Relaxed point defects in SrHfO3 (I4/mcm)

Each is one defect in a periodic cell, named by the atoms that it adds and removes. Nearby atoms may have rearranged, and its site needn't be the most stable one. Unless it was free, the lattice is the bulk crystal's, which may come from another functional.

Tm in place of one Hf atom (Hf11O36Sr12Tm, charge -1), loosely relaxed in r2SCAN:
60
Lattice="2.8712 -8.6136 -4.1476 8.6136 -2.8712 4.1476 -2.8712 -8.6136 4.1476" pbc="T T T"
Sr 2.853 -11.479 -2.06
O 2.772 -8.604 -1.994
O 1.843 -16.073 0.005
Hf 2.88 -14.352 -0.006
O 1.144 -13.209 0.016
O 6.845 -13.246 0.037
O 4.009 -12.597 -0.002
Hf 5.749 -11.488 -0.007
O 7.474 -10.337 0.014
O 4.604 -9.754 -0.041
Hf 2.864 -8.613 0.016
O 6.859 -7.472 0.023
O 4.004 -6.878 -0.019
Hf 0.007 -5.733 -0.005
Hf 5.735 -5.747 -0.006
O 1.771 -4.655 -0.009
Hf 2.862 -2.891 -0.008
O 1.724 -10.349 0.076
O 1.117 -7.482 0.079
O 1.144 -1.854 0.064
Sr -0.002 -14.375 2.048
O 5.713 -11.457 2.048
Sr 2.876 -17.232 2.059
O 5.638 -17.205 2.067
O 2.9 -14.356 2.071
O 8.682 -14.373 2.073
Sr 5.73 -14.347 2.066
O -0.064 -11.494 2.065
Sr 2.88 -11.491 2.083
Sr 8.64 -11.479 2.065
Sr -0.035 -8.626 2.069
O 2.944 -8.594 2.091
Sr 5.738 -8.605 2.071
O 8.651 -8.619 2.072
Sr 2.879 -5.752 2.068
O 5.685 -5.77 2.067
O -0.02 -5.67 2.065
O 2.943 -2.908 2.069
O 7.469 -18.245 4.082
Hf 5.743 -17.212 4.142
O 6.85 -15.45 4.119
Hf 8.609 -14.359 4.144
O 4.594 -13.213 4.125
O 1.75 -12.626 4.126
O 7.489 -12.62 4.066
Hf 5.748 -11.483 4.124
O 1.146 -9.769 4.099
O 6.889 -9.744 4.118
Hf 2.865 -8.604 4.145
O 1.758 -6.855 4.106
O 7.474 -6.878 4.107
Hf 5.733 -5.74 4.144
O 6.754 -4.014 4.099
Tm 8.608 -2.875 4.144
O 4.015 -10.333 4.169
O 4.602 -7.496 4.199
O 5.816 -11.537 6.135
Sr 5.74 -14.332 6.224
Sr 2.86 -11.474 6.213
Sr 5.771 -8.614 6.215

Tm in place of one Hf atom (Hf11O36Sr12Tm, charge +1), loosely relaxed in r2SCAN:
60
Lattice="2.8712 -8.6136 -4.1476 8.6136 -2.8712 4.1476 -2.8712 -8.6136 4.1476" pbc="T T T"
O 3.907 -9.932 -2.92
O 3.045 -8.979 -2.102
Sr 2.633 -11.706 -1.929
O 1.241 -7.43 -0.278
O 1.827 -16.09 -0.079
O 4.069 -12.651 -0.086
O 3.998 -6.903 -0.123
Hf 2.891 -14.408 -0.014
O 1.196 -13.136 0.024
Hf 5.766 -11.482 -0.039
O 7.484 -10.327 0.02
O 6.885 -7.446 -0.023
O 6.885 -13.229 0.056
O 1.678 -10.297 0.138
O 4.608 -9.768 0.06
Hf 2.906 -8.637 0.075
O 1.659 -4.458 0.055
O 2.883 -14.356 2.036
Sr 2.991 -11.553 1.999
O 5.746 -11.502 2.027
Sr 8.545 -11.541 2
Sr 0.004 -8.59 1.959
O 0.058 -5.793 2.035
O 5.653 -5.75 2.025
O 5.749 -17.315 2.056
Sr 2.947 -17.183 2.051
O 8.652 -14.397 2.082
Sr -0.033 -14.253 2.095
Sr 5.757 -14.327 2.054
O -0.306 -11.365 2.127
Sr 5.782 -8.618 2.091
O 2.842 -8.495 2.053
O 8.551 -8.484 2.051
Sr 2.858 -5.733 2.131
O 3.16 -2.957 2.055
Sr 5.749 -2.91 2.058
O 1.707 -12.626 3.959
O 7.47 -12.619 4.005
Hf 5.737 -17.225 4.133
O 6.863 -15.479 4.094
Hf 2.863 -14.401 4.097
O 4.545 -13.202 4.086
Hf 5.74 -11.493 4.098
O 4.006 -10.35 4.091
O 1.073 -9.722 4.071
Hf 2.865 -8.619 4.144
Hf 8.619 -8.608 4.105
O 4.583 -7.499 4.144
O 7.428 -6.926 4.132
Hf 5.725 -5.746 4.128
O 6.811 -4.051 4.08
O 7.485 -18.236 4.25
Hf 8.555 -14.324 4.176
Hf 0.13 -11.53 4.17
O 6.918 -9.777 4.157
O 1.769 -6.876 4.2
Sr 5.631 -14.418 6.092
O 5.845 -11.693 6.115
Sr 5.741 -8.533 6.197
Tm 5.695 -11.397 8.183
